Relaxed crystal structures

Cs2PtI4 (P4/mmm), relaxed in r2SCAN:
{"group": "P4/mmm", "cell": {"a": 8.313, "c": 5.231}, "sites": [["Cs", "2e", 0, 0.5, 0.5], ["Pt", "1a", 0, 0, 0], ["I", "4j", 0.2242, 0.2242, 0]]}

Cs2PdCl4 (P4/mmm), relaxed in r2SCAN:
{"group": "P4/mmm", "cell": {"a": 7.525, "c": 4.657}, "sites": [["Cs", "2e", 0, 0.5, 0.5], ["Pd", "1a", 0, 0, 0], ["Cl", "4j", 0.2183, 0.2183, 0]]}

Cs2PdBr4 (P4/mmm), relaxed in r2SCAN:
{"group": "P4/mmm", "cell": {"a": 7.844, "c": 4.876}, "sites": [["Cs", "2e", 0, 0.5, 0.5], ["Pd", "1a", 0, 0, 0], ["Br", "4j", 0.2222, 0.2222, 0]]}

K2PdCl4 (P4/mmm), relaxed in r2SCAN:
{"group": "P4/mmm", "cell": {"a": 7.077, "c": 4.084}, "sites": [["K", "2e", 0, 0.5, 0.5], ["Pd", "1a", 0, 0, 0], ["Cl", "4j", 0.2317, 0.2317, 0]]}

Cs2PdBr4 (I4/mmm), relaxed in r2SCAN:
{"group": "I4/mmm", "cell": {"a": 7.856, "c": 9.765}, "sites": [["Cs", "4d", 0, 0.5, 0.25], ["Pd", "2a", 0, 0, 0], ["Br", "8h", 0.2217, 0.2217, 0]]}

Li2PdBr4 (I4/m), relaxed in r2SCAN:
{"group": "I4/m", "cell": {"a": 7.115, "c": 7.198}, "sites": [["Li", "4d", 0, 0.5, 0.25], ["Pd", "2a", 0, 0, 0], ["Br", "8h", 0.2998, 0.1724, 0]]}

Cs2PdBr4 (C2/m), relaxed in r2SCAN:
{"group": "C2/m", "cell": {"a": 12.694, "b": 7.577, "c": 6.075, "beta": 96.89}, "sites": [["Cs", "4i", 0.1435, 0.5, 0.7423], ["Pd", "2a", 0, 0, 0], ["Br", "8j", 0.1014, 0.2294, 0.2212]]}

Rb2PdBr4 (C2/m), relaxed in r2SCAN:
{"group": "C2/m", "cell": {"a": 12.013, "b": 7.441, "c": 5.793, "beta": 96.6}, "sites": [["Rb", "4i", 0.1416, 0.5, 0.7513], ["Pd", "2a", 0, 0, 0], ["Br", "8j", 0.1075, 0.2336, 0.2295]]}
